Relaxed structures: P-3m1 Co2AlSi2(0001) on P63mc CdSe(11-20)

4 cells of Co2AlSi2(0001) on 1 of CdSe(11-20), with [1-100] along [0001]; the film is strained by +4.8% and −3.5% in the plane and +0.0% along its normal. The learned potential PET-MAD placed the film on the substrate, for up to three pairs of terminations. DFT then relaxed up to 6 Å on each side of the interface, with the rest of the substrate held and the rest of the film rigid, and the same atoms of each slab alone.

The interface (12 Al, 22 Cd, 24 Co, 22 Se and 24 Si atoms), relaxed in r2SCAN+rVV10:
104
Lattice="7.0487 0 0 0 7.4971 0 0 0 50.4" pbc="T T F"
Se 0.739 2.359 7.404
Se 4.264 5.131 7.404
Cd 3.142 2.926 8.1
Cd 6.669 4.565 8.099
Cd 7.027 1.241 9.645
Cd 3.5 6.252 9.645
Se 4.348 1.275 9.74
Se 0.823 6.218 9.739
Se 0.837 2.482 11.853
Cd 3.493 2.511 11.92
Se 4.361 5.013 11.854
Cd 7.017 4.984 11.92
Se 4.394 1.25 14.04
Cd 7.047 1.25 14.04
Se 0.87 6.248 14.04
Cd 3.523 6.248 14.04
Se 0.87 2.499 16.204
Cd 3.523 2.499 16.204
Se 4.394 4.998 16.204
Cd 7.047 4.998 16.204
Se 4.394 1.25 18.368
Cd 7.047 1.25 18.368
Se 0.87 6.248 18.368
Cd 3.523 6.248 18.368
Se 0.87 2.499 20.533
Cd 3.523 2.499 20.533
Se 4.394 4.998 20.533
Cd 7.047 4.998 20.533
Se 4.394 1.25 22.697
Cd 7.047 1.25 22.697
Se 0.87 6.248 22.697
Cd 3.523 6.248 22.697
Cd 3.478 2.486 24.83
Cd 7.002 5.014 24.832
Se 0.863 2.553 24.868
Se 4.387 4.947 24.869
Se 4.595 1.041 26.74
Se 1.07 6.464 26.739
Cd 0.165 1.417 27.164
Cd 3.688 6.089 27.162
Cd 3.631 1.383 29.078
Cd 0.107 6.127 29.079
Se 7.025 3.122 29.242
Se 3.501 4.388 29.242
Si 1.852 0.885 30.803
Si 5.376 6.626 30.803
Si 5.387 2.785 30.859
Si 1.863 4.726 30.859
Co 0.738 2.829 31.537
Co 4.262 4.682 31.537
Co 4.259 0.966 31.606
Co 0.735 6.546 31.606
Al 6.59 0.941 32.366
Al 3.038 2.816 32.374
Al 6.562 4.695 32.374
Al 3.066 6.57 32.366
Co 1.874 0.95 33.09
Co 5.406 2.826 33.105
Co 1.882 4.686 33.104
Co 5.398 6.562 33.09
Si 4.206 0.943 33.945
Si 0.666 2.816 33.937
Si 4.19 4.696 33.937
Si 0.682 6.568 33.945
Si 1.905 0.945 35.337
Si 5.428 2.817 35.344
Si 1.903 4.694 35.344
Si 5.429 6.567 35.337
Co 4.243 0.944 36.187
Co 0.719 2.818 36.187
Co 4.243 4.693 36.187
Co 0.719 6.567 36.187
Al 6.579 0.944 36.926
Al 3.055 2.818 36.926
Al 6.579 4.693 36.926
Al 3.055 6.567 36.926
Co 1.867 0.945 37.669
Co 5.391 2.819 37.669
Co 1.867 4.693 37.669
Co 5.391 6.568 37.669
Si 4.202 0.946 38.503
Si 0.677 2.821 38.503
Si 4.202 4.695 38.503
Si 0.677 6.569 38.503
Si 1.894 0.944 39.934
Si 5.419 2.819 39.934
Si 1.894 4.693 39.934
Si 5.419 6.567 39.934
Co 4.211 0.944 40.727
Co 0.686 2.818 40.727
Co 4.211 4.693 40.727
Co 0.686 6.567 40.727
Al 6.556 0.945 41.601
Al 3.031 2.819 41.601
Al 6.556 4.694 41.601
Al 3.031 6.568 41.601
Co 1.839 0.945 42.262
Co 5.363 2.819 42.262
Co 1.839 4.693 42.262
Co 5.363 6.567 42.262
Si 4.191 0.945 43.011
Si 0.666 2.819 43.011
Si 4.191 4.694 43.011
Si 0.666 6.568 43.011

The strained slab of P-3m1 Co2AlSi2(0001) alone (12 Al, 24 Co and 24 Si atoms), relaxed in r2SCAN+rVV10:
60
Lattice="7.0487 0 0 0 7.4971 0 0 0 25.6" pbc="T T F"
Si 1.925 0.945 6.696
Si 5.45 2.82 6.696
Si 1.925 4.694 6.696
Si 5.45 6.568 6.696
Co 4.265 0.945 7.441
Co 0.741 2.82 7.441
Co 4.265 4.694 7.441
Co 0.741 6.568 7.441
Al 6.603 0.945 8.151
Al 3.078 2.82 8.151
Al 6.603 4.694 8.151
Al 3.078 6.568 8.151
Co 1.895 0.946 8.982
Co 5.419 2.82 8.982
Co 1.895 4.694 8.982
Co 5.419 6.568 8.982
Si 4.217 0.945 9.791
Si 0.693 2.82 9.791
Si 4.217 4.694 9.791
Si 0.693 6.568 9.791
Si 1.924 0.945 11.208
Si 5.448 2.819 11.208
Si 1.924 4.694 11.208
Si 5.448 6.568 11.208
Co 4.26 0.945 12.059
Co 0.736 2.82 12.059
Co 4.26 4.694 12.059
Co 0.736 6.568 12.059
Al 6.596 0.945 12.799
Al 3.072 2.82 12.799
Al 6.596 4.694 12.799
Al 3.072 6.568 12.799
Co 1.884 0.946 13.542
Co 5.408 2.82 13.542
Co 1.884 4.694 13.542
Co 5.408 6.569 13.542
Si 4.219 0.947 14.376
Si 0.694 2.822 14.376
Si 4.219 4.696 14.376
Si 0.694 6.57 14.376
Si 1.911 0.945 15.807
Si 5.436 2.82 15.807
Si 1.911 4.694 15.807
Si 5.436 6.568 15.807
Co 4.228 0.945 16.6
Co 0.703 2.819 16.6
Co 4.228 4.694 16.6
Co 0.703 6.568 16.6
Al 6.573 0.946 17.474
Al 3.048 2.82 17.474
Al 6.573 4.694 17.474
Al 3.048 6.569 17.474
Co 1.856 0.946 18.135
Co 5.38 2.82 18.135
Co 1.856 4.694 18.135
Co 5.38 6.569 18.135
Si 4.208 0.946 18.884
Si 0.683 2.82 18.884
Si 4.208 4.694 18.884
Si 0.683 6.569 18.884
